Relaxed structures: Fm-3m CaF2(110) on R-3c LaAlO3(11-20)

2 cells of CaF2(110) on 1 of LaAlO3(11-20), with [001] along [1-10-1]; the film is strained by −1.4% and −1.7% in the plane and +1.5% along its normal. The learned potential PET-MAD placed the film on the substrate, for up to three pairs of terminations. DFT then relaxed up to 6 Å on each side of the interface, with the rest of the substrate held and the rest of the film rigid, and the same atoms of each slab alone.

The interface (14 Al, 20 Ca, 40 F, 14 La and 42 O atoms), relaxed in r2SCAN+rVV10:
130
Lattice="5.3394 0 0 -0.0204 7.5582 0 0 0 51.2" pbc="T T F"
O 3.661 0.018 6.868
O 1.663 3.761 6.864
La 2.662 1.891 7.833
O -0.013 5.671 7.772
La 2.653 5.672 7.791
O -0.005 1.888 7.896
Al 0.2 3.797 7.958
Al 5.107 7.542 7.959
O 3.891 3.825 8.968
O 1.415 7.513 8.977
O 1.177 3.83 9.467
O 4.129 7.504 9.468
O 2.667 1.89 10.452
Al 2.667 0.007 10.556
La -0.005 1.89 10.559
Al 2.662 3.771 10.554
La -0.015 5.671 10.579
O 2.654 5.668 10.647
O 1.22 0.08 11.772
O 4.11 3.7 11.769
O 3.873 0.086 12.037
O 1.455 3.691 12.037
O -0.015 5.669 13.082
Al 0 0 13.233
La 2.665 1.89 13.233
Al -0.01 3.779 13.233
La 2.654 5.669 13.233
O -0.005 1.89 13.383
O 3.919 3.885 14.495
O 1.39 7.452 14.495
O 1.249 3.885 14.645
O 4.06 7.452 14.645
O 2.665 1.89 15.757
Al 2.67 0 15.907
La -0.005 1.89 15.907
Al 2.659 3.779 15.907
La -0.015 5.669 15.907
O 2.654 5.669 16.058
O 1.26 0.106 17.17
O 4.07 3.673 17.17
O 3.929 0.106 17.32
O 1.4 3.673 17.32
O -0.015 5.669 18.432
Al 0 0 18.582
La 2.665 1.89 18.582
Al -0.01 3.779 18.582
La 2.654 5.669 18.582
O -0.005 1.89 18.733
O 3.853 3.874 19.767
O 1.455 7.466 19.768
O 1.199 3.855 20.084
O 4.109 7.481 20.084
O 2.669 1.891 21.157
La 5.333 1.893 21.208
La -0.014 5.672 21.227
Al 2.677 3.786 21.3
Al 2.631 7.554 21.299
O 2.649 5.67 21.412
O 1.129 0.063 22.304
O 4.201 3.728 22.302
O 3.772 0.05 22.987
O 1.556 3.718 22.987
Al 0.136 0.025 23.748
Al 5.192 3.761 23.747
O -0.001 5.67 23.821
O 5.319 1.892 23.971
La 2.651 5.678 24.202
La 2.665 1.898 24.34
O 3.889 3.822 25.003
O 1.415 7.54 25.006
F 3.96 1.681 26.732
F 1.36 2.174 26.702
F 1.328 5.45 26.741
F 3.944 5.972 26.688
Ca 0.174 0.032 26.898
Ca 5.138 3.817 26.9
F 1.383 0.042 28.738
Ca 2.657 1.926 28.705
F 3.926 3.824 28.735
Ca 2.64 5.707 28.685
F 4.056 0.032 28.814
F 1.254 3.799 28.818
Ca 5.321 0.035 30.715
F 1.334 1.904 30.69
F 3.974 1.947 30.682
Ca 5.325 3.818 30.715
F 1.323 5.728 30.679
F 3.961 5.683 30.685
F 1.31 0.035 32.634
F 4.006 0.04 32.634
Ca 2.653 1.928 32.634
F 1.3 3.815 32.634
F 3.996 3.819 32.634
Ca 2.643 5.707 32.634
Ca 5.328 0.038 34.582
F 1.331 1.929 34.581
F 3.974 1.925 34.581
Ca 5.318 3.817 34.582
F 1.321 5.708 34.581
F 3.964 5.704 34.581
F 1.31 0.035 36.529
F 4.006 0.04 36.529
Ca 2.653 1.928 36.529
F 1.3 3.815 36.529
F 3.996 3.819 36.529
Ca 2.643 5.707 36.529
Ca 5.328 0.038 38.477
F 1.331 1.929 38.476
F 3.974 1.925 38.476
Ca 5.318 3.817 38.477
F 1.321 5.708 38.476
F 3.964 5.704 38.476
F 1.309 0.035 40.434
F 4.01 0.038 40.433
Ca 2.654 1.927 40.403
F 1.299 3.814 40.434
F 4 3.817 40.433
Ca 2.643 5.706 40.403
F 1.323 1.925 42.349
F 3.98 1.923 42.348
F 1.313 5.705 42.349
F 3.969 5.703 42.348
Ca 5.327 0.035 42.446
Ca 5.317 3.814 42.446
Ca 2.653 1.923 44.156
Ca 2.643 5.702 44.156
F 1.371 0.031 44.341
F 3.946 0.037 44.337
F 1.361 3.81 44.341
F 3.936 3.816 44.337

The strained slab of Fm-3m CaF2(110) alone (20 Ca and 40 F atoms), relaxed in r2SCAN+rVV10:
60
Lattice="5.3394 0 0 -0.0204 7.5582 0 0 0 30.72" pbc="T T F"
F 1.271 1.94 6.6
F 4.029 1.936 6.6
F 1.261 5.72 6.6
F 4.019 5.715 6.6
Ca 5.325 0.049 6.764
Ca 5.314 3.828 6.764
Ca 2.65 1.939 8.483
Ca 2.64 5.718 8.483
F 1.314 0.048 8.577
F 3.996 0.05 8.577
F 1.304 3.827 8.577
F 3.986 3.829 8.577
Ca 5.325 0.05 10.52
F 1.328 1.941 10.49
F 3.971 1.938 10.49
Ca 5.314 3.829 10.52
F 1.318 5.72 10.49
F 3.961 5.717 10.49
F 1.306 0.049 12.439
F 4.002 0.052 12.439
Ca 2.649 1.941 12.44
F 1.296 3.828 12.439
F 3.992 3.832 12.439
Ca 2.639 5.72 12.44
Ca 5.324 0.051 14.387
F 1.327 1.942 14.386
F 3.971 1.938 14.387
Ca 5.314 3.83 14.387
F 1.317 5.721 14.386
F 3.961 5.717 14.387
F 1.306 0.049 16.334
F 4.002 0.052 16.334
Ca 2.649 1.941 16.334
F 1.296 3.828 16.334
F 3.992 3.832 16.334
Ca 2.639 5.72 16.334
Ca 5.324 0.051 18.282
F 1.327 1.942 18.281
F 3.971 1.938 18.282
Ca 5.314 3.83 18.282
F 1.317 5.721 18.281
F 3.961 5.717 18.282
F 1.306 0.048 20.239
F 4.006 0.051 20.239
Ca 2.65 1.94 20.208
F 1.296 3.827 20.239
F 3.996 3.83 20.239
Ca 2.64 5.719 20.208
F 1.32 1.938 22.155
F 3.976 1.936 22.153
F 1.31 5.718 22.155
F 3.966 5.716 22.153
Ca 5.323 0.048 22.251
Ca 5.313 3.827 22.251
Ca 2.649 1.936 23.961
Ca 2.639 5.715 23.961
F 1.368 0.044 24.146
F 3.942 0.05 24.142
F 1.357 3.823 24.146
F 3.932 3.829 24.142

The interface (14 Al, 20 Ca, 40 F, 14 La and 42 O atoms), relaxed in r2SCAN+rVV10:
130
Lattice="5.3394 0 0 -0.0204 7.5582 0 0 0 51.2" pbc="T T F"
O 1.657 0.021 6.703
O 1.631 3.772 6.747
O 5.159 5.679 7.55
La 2.603 1.896 7.69
O 5.227 1.883 7.716
La 2.596 5.682 7.671
Al 0.139 3.81 7.817
Al 0.149 7.535 7.794
O 3.912 3.824 8.899
O 3.961 7.517 8.978
O 1.243 7.45 9.22
O 1.189 3.871 9.288
O 2.647 1.891 10.29
Al 2.665 0.006 10.415
La 5.32 1.877 10.418
Al 2.667 3.773 10.414
La 5.282 5.689 10.442
O 2.71 5.666 10.533
O 4.091 3.672 11.657
O 1.333 0.093 11.768
O 3.996 0.099 11.762
O 1.436 3.693 11.877
O -0.015 5.669 12.942
Al 0 0 13.092
La 2.665 1.89 13.092
Al -0.01 3.779 13.092
La 2.654 5.669 13.092
O -0.005 1.89 13.243
O 3.919 3.885 14.354
O 1.39 7.452 14.354
O 1.249 3.885 14.505
O 4.06 7.452 14.505
O 2.665 1.89 15.616
Al 2.67 0 15.767
La -0.005 1.89 15.767
Al 2.659 3.779 15.767
La -0.015 5.669 15.767
O 2.654 5.669 15.917
O 1.26 0.106 17.029
O 4.07 3.673 17.029
O 3.929 0.106 17.18
O 1.4 3.673 17.18
O -0.015 5.669 18.291
Al 0 0 18.442
La 2.665 1.89 18.442
Al -0.01 3.779 18.442
La 2.654 5.669 18.442
O -0.005 1.89 18.592
O 1.43 7.466 19.657
O 1.33 3.881 19.764
O 4 3.883 19.799
O 4.093 7.451 19.901
O 2.721 1.888 20.989
La 5.292 1.907 21.09
Al 2.645 3.787 21.138
La -0.013 5.656 21.104
Al 2.647 7.553 21.139
O 2.643 5.672 21.269
O 1.169 0.095 22.229
O 1.229 3.671 22.301
O 3.899 3.727 22.629
O 3.845 0.057 22.703
Al 0.111 0.031 23.665
Al 0.118 3.754 23.681
O 5.213 5.668 23.745
O 5.182 1.895 23.922
La 2.637 5.672 23.944
La 2.644 1.901 24.006
O 1.51 3.813 24.843
O 1.499 7.539 24.807
F 2.871 1.896 26.561
F 2.866 5.686 26.595
Ca 1.456 0.002 27.046
F 0.235 1.897 27.099
Ca 1.447 3.797 27.062
F 0.204 5.676 27.071
F 2.835 0.014 28.836
F 2.829 3.78 28.842
Ca 4.165 5.68 28.84
Ca 4.186 1.897 28.852
F 0.155 0.003 28.976
F 0.143 3.797 28.981
Ca 1.504 0.009 30.848
F 0.157 1.897 30.846
F 2.851 1.9 30.807
F 0.145 5.678 30.85
F 2.841 5.68 30.801
Ca 1.494 3.79 30.85
F 0.186 0.012 32.773
F 2.83 0.008 32.773
Ca 4.173 1.9 32.773
F 0.176 3.791 32.773
F 2.819 3.787 32.773
Ca 4.163 5.679 32.773
Ca 1.508 0.01 34.721
F 0.155 1.897 34.72
F 2.851 1.901 34.72
Ca 1.498 3.789 34.721
F 0.145 5.676 34.72
F 2.841 5.68 34.72
F 0.186 0.012 36.667
F 2.83 0.008 36.668
Ca 4.173 1.9 36.668
F 0.176 3.791 36.667
F 2.819 3.787 36.668
Ca 4.163 5.679 36.668
Ca 1.508 0.01 38.615
F 0.155 1.897 38.615
F 2.851 1.901 38.615
Ca 1.498 3.789 38.615
F 0.145 5.676 38.615
F 2.841 5.68 38.615
Ca 4.174 1.899 40.542
Ca 4.163 5.678 40.542
F 0.191 0.01 40.572
F 2.829 0.007 40.572
F 0.18 3.789 40.572
F 2.819 3.786 40.572
F 0.16 1.896 42.487
F 2.843 1.898 42.488
F 0.15 5.675 42.487
F 2.833 5.677 42.488
Ca 1.508 0.007 42.585
Ca 1.497 3.786 42.585
Ca 4.173 1.896 44.294
Ca 4.162 5.675 44.294
F 0.126 0.009 44.476
F 2.891 0.003 44.48
F 0.116 3.788 44.476
F 2.881 3.782 44.48

The interface (14 Al, 20 Ca, 40 F, 14 La and 42 O atoms), relaxed in r2SCAN+rVV10:
130
Lattice="5.3394 0 0 -0.0204 7.5582 0 0 0 51.2" pbc="T T F"
O 1.689 0.021 6.853
O 3.636 3.759 6.855
O -0.015 5.668 7.748
La 2.665 1.893 7.838
La 2.654 5.67 7.794
O -0.003 1.89 7.881
Al 5.11 3.799 7.943
Al 0.199 7.539 7.942
O 1.404 3.832 9.007
O 3.905 7.505 9.003
O 4.12 3.844 9.432
O 1.188 7.489 9.431
O 2.665 1.889 10.44
Al 2.655 0.007 10.557
La 5.334 1.892 10.562
Al 2.674 3.772 10.558
La 5.323 5.67 10.576
O 2.656 5.67 10.663
O 4.045 0.082 11.851
O 1.286 3.697 11.853
O 1.388 0.105 11.96
O 3.943 3.671 11.96
O -0.015 5.669 13.085
Al 0 0 13.235
La 2.665 1.89 13.235
Al -0.01 3.779 13.235
La 2.654 5.669 13.235
O -0.005 1.89 13.386
O 3.919 3.885 14.498
O 1.39 7.452 14.498
O 1.249 3.885 14.648
O 4.06 7.452 14.648
O 2.665 1.89 15.76
Al 2.67 0 15.91
La -0.005 1.89 15.91
Al 2.659 3.779 15.91
La -0.015 5.669 15.91
O 2.654 5.669 16.061
O 1.26 0.106 17.172
O 4.07 3.673 17.172
O 3.929 0.106 17.323
O 1.4 3.673 17.323
O -0.015 5.669 18.434
Al 0 0 18.585
La 2.665 1.89 18.585
Al -0.01 3.779 18.585
La 2.654 5.669 18.585
O -0.005 1.89 18.735
O 1.398 3.899 19.845
O 3.911 7.443 19.845
O 4.059 3.861 20.019
O 1.251 7.473 20.018
O 2.658 1.89 21.136
La -0.004 1.893 21.215
La 5.322 5.672 21.231
Al 2.625 3.786 21.304
Al 2.683 7.553 21.303
O 2.662 5.669 21.441
O 4.195 0.083 22.341
O 1.132 3.712 22.341
O 1.547 0.062 22.966
O 3.781 3.702 22.968
Al 5.197 0.029 23.767
Al 0.13 3.755 23.768
O 5.308 5.67 23.831
O 0.011 1.89 24.011
La 2.655 5.678 24.193
La 2.661 1.898 24.357
O 1.438 3.83 25.022
O 3.868 7.533 25.022
F 1.362 1.684 26.747
F 3.96 2.171 26.713
F 1.353 5.977 26.704
F 3.975 5.444 26.752
Ca 5.157 0.029 26.913
Ca 0.175 3.82 26.915
Ca 2.664 1.926 28.717
Ca 2.66 5.706 28.697
F 1.276 0.029 28.829
F 3.949 0.044 28.751
F 1.387 3.82 28.75
F 4.059 3.801 28.83
Ca 0.009 0.035 30.727
F 1.346 1.949 30.695
F 3.986 1.902 30.703
Ca 5.324 3.817 30.728
F 1.338 5.684 30.698
F 3.976 5.724 30.691
F 1.323 0.035 32.647
F 4.019 0.039 32.646
Ca 2.666 1.927 32.647
F 1.313 3.814 32.647
F 4.009 3.818 32.646
Ca 2.656 5.706 32.647
Ca 0.002 0.037 34.594
F 1.344 1.928 34.594
F 3.988 1.924 34.594
Ca -0.008 3.816 34.594
F 1.334 5.707 34.594
F 3.978 5.703 34.594
F 1.323 0.035 36.541
F 4.019 0.039 36.541
Ca 2.666 1.927 36.542
F 1.313 3.814 36.541
F 4.009 3.818 36.541
Ca 2.656 5.706 36.542
Ca 0.002 0.037 38.489
F 1.344 1.928 38.489
F 3.988 1.924 38.489
Ca -0.008 3.816 38.489
F 1.334 5.707 38.489
F 3.978 5.703 38.489
F 1.323 0.034 40.446
F 4.024 0.037 40.446
Ca 2.667 1.926 40.415
F 1.312 3.813 40.446
F 4.013 3.816 40.446
Ca 2.657 5.705 40.415
F 1.337 1.925 42.362
F 3.993 1.923 42.36
F 1.327 5.704 42.362
F 3.983 5.702 42.36
Ca 0.001 0.034 42.459
Ca -0.009 3.813 42.459
Ca 2.666 1.922 44.168
Ca 2.656 5.702 44.168
F 3.959 0.036 44.349
F 3.949 3.815 44.349
F 1.385 0.03 44.353
F 1.375 3.809 44.353
